Relaxed surfaces of AlRhF6 (P21/c)

Miller indices refer to the conventional cell with roughly a = 7.1 Å, b = 4.8 Å, c = 5.2 Å, beta = 95.7°. A slab's termination, or an adsorbate's site, needn't be the most stable one. Unless it was free, the lattice is the bulk crystal's, which may come from another functional.

A (011) slab (6 Al, 36 F and 6 Rh atoms), relaxed in r2SCAN:
48
Lattice="7.0686 0 0 -0.5629 7.1261 0 0 0 24.884" pbc="T T F"
F 0.603 3.811 7.151
F 3.795 0.459 7.314
F 5.226 2.878 8.106
F 3.581 5.197 8.329
F 0.53 1.395 8.441
F 1.372 6.513 8.741
Rh -0.055 3.284 8.83
Rh 3.466 3.301 8.893
Al 3.187 6.915 8.852
F 5.59 0.064 9.11
F 6.385 5.172 9.103
Al -0.303 6.902 9.097
F 3.326 1.449 9.572
F 1.686 3.765 9.602
F 3.119 6.381 10.638
F 6.43 2.59 10.674
F 4.128 3.771 10.65
F 0.534 0.091 10.78
F 1.902 2.452 11.807
F 0.294 4.943 11.849
F 4.348 1.21 12.135
F 5.15 6.24 12.202
Rh 0.131 3.037 12.442
Rh 3.665 3.037 12.442
Al -0.151 6.6 12.442
Al 3.384 6.6 12.442
F 2.982 4.865 12.749
F 1.617 6.961 12.682
F -0.032 1.132 13.035
F 5.429 3.622 13.077
F -0.273 5.984 14.104
F 3.202 2.304 14.234
F 0.901 3.485 14.21
F 3.648 6.82 14.246
F 5.645 2.31 15.282
F 4.005 4.626 15.312
F 0.946 0.902 15.781
F 1.741 6.01 15.774
Al 0.002 6.299 15.787
Rh 3.865 2.773 15.991
Al 3.58 6.285 16.032
Rh 0.317 2.791 16.054
F 5.396 6.688 16.143
F -0.268 4.679 16.443
F 3.75 0.877 16.555
F 2.105 3.197 16.778
F 3.536 5.615 17.57
F 6.727 2.263 17.733

A (011) slab with CO added as an adsorbate (6 Al, 1 C, 36 F, 1 O and 6 Rh atoms), relaxed in r2SCAN with the first 34 atoms held:
50
Lattice="7.0686 0 0 -0.5629 7.1261 0 0 0 24.884" pbc="T T F"
F 0.603 3.811 5.901
F 3.795 0.459 6.064
F 5.226 2.878 6.856
F 3.581 5.197 7.079
F 0.53 1.395 7.191
F 1.372 6.513 7.491
Rh -0.055 3.284 7.58
Rh 3.466 3.301 7.643
Al 3.187 6.915 7.602
Al -0.303 6.902 7.847
F 5.59 0.064 7.86
F 6.385 5.172 7.853
F 3.326 1.449 8.322
F 1.686 3.765 8.352
F 6.43 2.59 9.424
F 4.128 3.771 9.4
F 3.119 6.381 9.388
F 0.534 0.091 9.53
F 1.902 2.452 10.557
F 0.294 4.943 10.599
F 4.348 1.21 10.885
F 5.15 6.24 10.952
Rh 0.131 3.037 11.192
Rh 3.665 3.037 11.192
Al -0.151 6.6 11.192
Al 3.384 6.6 11.192
F 1.617 6.961 11.432
F 2.982 4.865 11.499
F -0.032 1.132 11.785
F 5.429 3.622 11.827
F -0.273 5.984 12.854
F 3.202 2.304 12.984
F 0.901 3.485 12.96
F 3.648 6.82 12.996
F 5.643 2.308 14.064
F 4.032 4.634 14.11
F 0.963 0.9 14.51
F 1.744 5.998 14.534
Al 0.007 6.299 14.526
Rh 0.334 2.785 14.782
Rh 3.9 2.798 14.831
Al 3.58 6.304 14.769
F 5.404 6.7 14.904
F -0.27 4.674 15.189
F 3.717 0.879 15.298
F 2.093 3.25 15.524
F 3.535 5.688 16.339
F 6.807 2.235 16.489
C 4.44 3.194 16.585
O 4.59 3.387 17.682
